Relaxed structures from a DFT study of a regular O atom near the interface of amorphous HfO2 on amorphous InGaZn4O7

They can include metastable forms and reference structures, such as a clean host or a free molecule. Learned potentials proposed many of the starting structures, and made any amorphous part.

A reaction's end (Ga11HHf40In11O157Zn44, charge +1), relaxed in HSE06:
264
Lattice="11 0 0 0 11 0 0 0 26.5684" pbc="T T T"
O 4.401 8.607 0.086
O 10.947 7.118 0.543
O 2.955 6.472 0.615
In 1.49 2.524 0.847
O 6.775 8.977 0.902
O 9.717 9.504 0.878
Zn 0.16 10.8 1.047
Zn 7.335 7.11 1.104
O 6.162 5.553 1.309
Zn 5.892 1.798 1.427
Zn 2.861 8.384 1.369
O 1.301 4.487 1.457
O 1.868 9.979 1.468
O 5.155 10.982 1.504
In 7.985 10.519 1.557
Zn 4.407 6.028 1.943
O 10.872 1.598 2.01
Zn 3.318 0.073 2.173
Zn 10.17 7.922 2.182
O 7.819 1.441 2.27
O 2.626 1.879 2.478
Zn 5.54 9.178 2.483
O 5.39 3.238 2.591
Ga 9.303 2.369 2.749
O 8.887 4.128 2.685
Zn 6.908 4.376 2.699
O 8.427 7.245 2.781
O 4.231 7.836 2.821
Zn 1.47 5.188 3.209
O 3.451 5.458 3.611
O 7.046 9.969 3.571
Zn 0.981 1.862 3.722
In 3.731 3.231 3.738
O 0.107 6.514 3.665
O 10.254 9.176 3.927
O 3.981 10.584 4.025
In 9.037 5.703 4.124
Zn 5.777 0.232 4.409
O 1.725 3.549 4.434
Zn 8.2 8.654 4.392
O 9.953 1.888 4.489
Ga 3.657 7.119 4.522
O 7.08 4.889 4.621
O 2.19 8.36 4.608
Zn 10.118 10.952 4.715
Ga 0.399 7.956 4.782
O 5.005 2.094 5.049
O 1.27 0.318 5.107
Ga 2.728 10.048 5.189
Zn 6.353 3.384 5.5
O 8.264 7.199 5.671
O 5.041 7.419 5.682
Zn 1.02 4.678 5.924
O 10.021 4.96 5.866
Zn 9.549 3.06 6.09
Zn 6.511 6.165 6.069
O 8.895 10.471 6.132
O 2.306 6.074 6.339
O 6.003 10.876 6.403
O 0.056 7.95 6.581
Ga 1.178 1.344 6.667
Zn 4.66 1.333 6.784
O 7.754 2.445 6.759
Zn 5.348 9.004 6.759
O 0.434 2.979 6.932
O 5.365 4.546 6.903
O 3.296 9.533 6.903
Ga 7.671 0.537 6.97
In 9.45 6.569 7.322
Zn 10.152 9.579 7.348
O 2.845 1.149 7.428
Zn 3.693 5.308 7.451
Zn 1.953 7.644 7.572
O 0.147 0.264 7.747
O 7.635 5.541 8.02
In 6.587 3.683 8.434
O 6.334 8.361 8.367
O 5.235 2.057 8.52
Ga 2.655 10.468 8.492
Zn 0.616 3.898 8.717
O 10.679 5.6 8.745
O 9.367 8.415 8.749
O 7.688 0.284 8.782
O 2.59 4.148 8.892
O 3.508 6.911 8.85
O 1.488 9.069 8.884
Zn 3.307 2.363 9.22
Ga 0.252 0.926 9.467
Zn 4.625 8.381 9.462
Zn 5.746 0.562 9.617
In 6.736 6.491 9.623
O 4.195 10.276 9.625
O 10.678 2.593 9.824
In 7.682 9.372 9.819
O 2.049 0.782 9.855
O 5.355 4.928 10.064
In 10.894 8.94 10.25
O 7.356 3.135 10.431
In 3.292 5.516 10.393
O 10.137 10.887 10.434
Zn 8.245 1.366 10.495
Ga 10.277 5.943 10.478
O 8.429 6.144 10.886
O 6.057 8.04 10.865
O 6.881 0.018 11.126
O 4.042 2.129 11.069
O 0.501 7.167 11.094
Zn 5.548 3.37 11.367
O 8.918 8.894 11.493
In 3.36 0.034 11.55
Zn 8.422 4.293 11.628
O 10.429 4.57 11.713
Zn 10.736 2.633 11.773
O 1.648 9.858 11.991
O 2.336 4.649 12.07
O 3.735 6.957 12.051
Zn 2.037 7.996 12.178
Zn 9.456 10.611 12.287
O 9.079 1.584 12.37
Zn 2.711 2.727 12.444
Zn 8.311 7.409 12.552
Ga 5.196 8.009 12.581
O 4.73 9.795 12.667
O 0.978 1.879 13.015
Zn 6.428 10.818 12.996
Zn 0.603 5.419 13.077
O 5.079 4.019 13.201
Zn 3.617 5.427 13.399
O 6.543 7.014 13.394
O 3.696 1.011 13.482
O 8.172 4.123 13.548
Zn 1.099 10.77 13.723
O 1.449 7.091 13.777
O 6.602 1.646 13.885
O 9.525 6.692 13.902
O 10.203 9.927 13.933
Ga 8.334 2.314 13.954
Zn 6.478 5.075 13.952
O 7.178 9.547 14.295
Zn 10.798 8.062 14.371
O 2.795 3.148 14.48
O 10.918 4.337 14.618
Zn 4.058 10.242 14.614
Hf 4.818 2.223 14.697
O 4.517 8.098 14.706
H 2.804 4.071 14.823
O 2.231 9.589 14.913
Hf 0.776 2.53 15.016
O 9.615 1.824 15.232
Hf 9.24 5.251 15.316
O 3.072 5.584 15.351
Hf 8.773 10.155 15.445
Hf 2.606 7.602 15.48
Hf 6.489 7.811 15.515
O 1.044 0.686 15.563
O 7.213 5.872 15.6
O 4.809 0.648 15.995
O 5.006 3.712 16.082
O 8.473 8.282 16.146
O 8.119 3.739 16.215
O 0.68 7.834 16.19
O 7.639 0.506 16.44
O 10.301 9.894 16.687
O 1.689 3.243 16.754
Hf 1.361 10.189 16.906
O 5.359 6.595 16.997
O 5.914 9.114 16.998
O 9.762 5.966 17.104
Hf 3.3 4.553 17.181
O 2.948 8.75 17.199
Hf 8.738 2.097 17.281
Hf 6.573 4.727 17.38
Hf 10.169 7.926 17.545
Hf 5.903 0.08 17.637
O 1.956 0.661 18.078
O 10.211 3.472 18.095
O 2.908 6.219 18.236
Hf 4.516 7.953 18.19
O 10.194 0.987 18.272
O 7.251 2.92 18.362
Hf 0.901 2.258 18.5
O 4.856 4.299 18.502
O 7.663 5.827 18.736
O 0.44 9.275 18.692
O 7.554 0.363 18.927
O 8.782 8.668 18.922
O 4.78 9.917 18.944
O 2.323 3.797 19.124
O 5.117 1.506 19.188
Hf 9.545 5.098 19.182
O 0.176 6.692 19.197
Hf 9.369 10.605 19.574
O 5.636 7.433 19.836
Hf 1.801 5.666 20.042
Hf 4.195 3.241 20.09
Hf 7.216 2.021 20.336
Hf 7.67 7.689 20.29
O 8.642 3.652 20.426
Hf 4.392 0.005 20.54
O 0.647 2.012 20.514
Hf 1.143 8.856 20.468
O 2.745 7.544 20.575
O 2.431 10.365 20.598
O 10.945 4.656 20.737
O 8.993 1.141 20.826
O 8.976 6.399 20.929
O 5.89 3.438 21.103
O 10.882 10.382 21.055
O 3.36 1.692 21.176
O 3.496 4.94 21.17
O 8.354 9.528 21.271
O 6.189 0.518 21.403
Hf 10.03 2.748 21.568
Hf 4.694 7.405 21.675
Hf 1.6 0.777 21.866
O 4.731 9.46 21.866
O 10.957 7.983 22.05
O 6.719 7.988 22.151
O 1.384 5.936 22.3
Hf 10.202 5.89 22.463
O 5.717 5.895 22.616
O 7.806 2.528 22.664
Hf 6.61 10.039 22.705
O 1.689 3.195 22.93
Hf 9.899 9.876 22.854
O 10.84 1.156 22.955
Hf 6.523 4.086 22.975
O 1.609 9.707 22.982
Hf 2.896 4.638 23.117
O 10.277 3.949 23.203
O 3.551 7.32 23.344
O 8.253 5.497 23.428
Hf 1.515 7.689 23.478
O 8.29 10.895 23.546
O 4.592 3.494 23.62
O 2.395 0.973 23.78
O 8.837 8.285 23.783
Hf 7.114 7.092 24.096
O 5.724 0.607 24.218
Hf 0.505 2.466 24.513
O 10.934 6.719 24.474
O 6.064 8.906 24.479
Hf 7.739 1.512 24.636
O 10.786 9.674 24.739
O 2.426 5.696 24.812
Hf 4.064 1.888 24.854
Zn 9.12 4.148 24.898
O 7.169 3.582 24.96
Hf 1.846 10.431 24.994
O 9.524 2.105 25.109
O 5.599 6.118 25.229
O 2.138 8.413 25.281
Hf 3.907 7.154 25.437
O 2.381 2.921 25.571
Hf 9.844 8.109 25.648
O 10.97 4.115 25.735
O 3.666 0.03 25.756
O 8.185 7.012 25.905
O 0.822 0.888 26.036
Hf 5.559 10.187 26.05
O 7.28 0.383 26.294
Zn 5.904 4.408 26.261
O 5.103 2.611 26.374
Hf 1.084 5.646 26.391
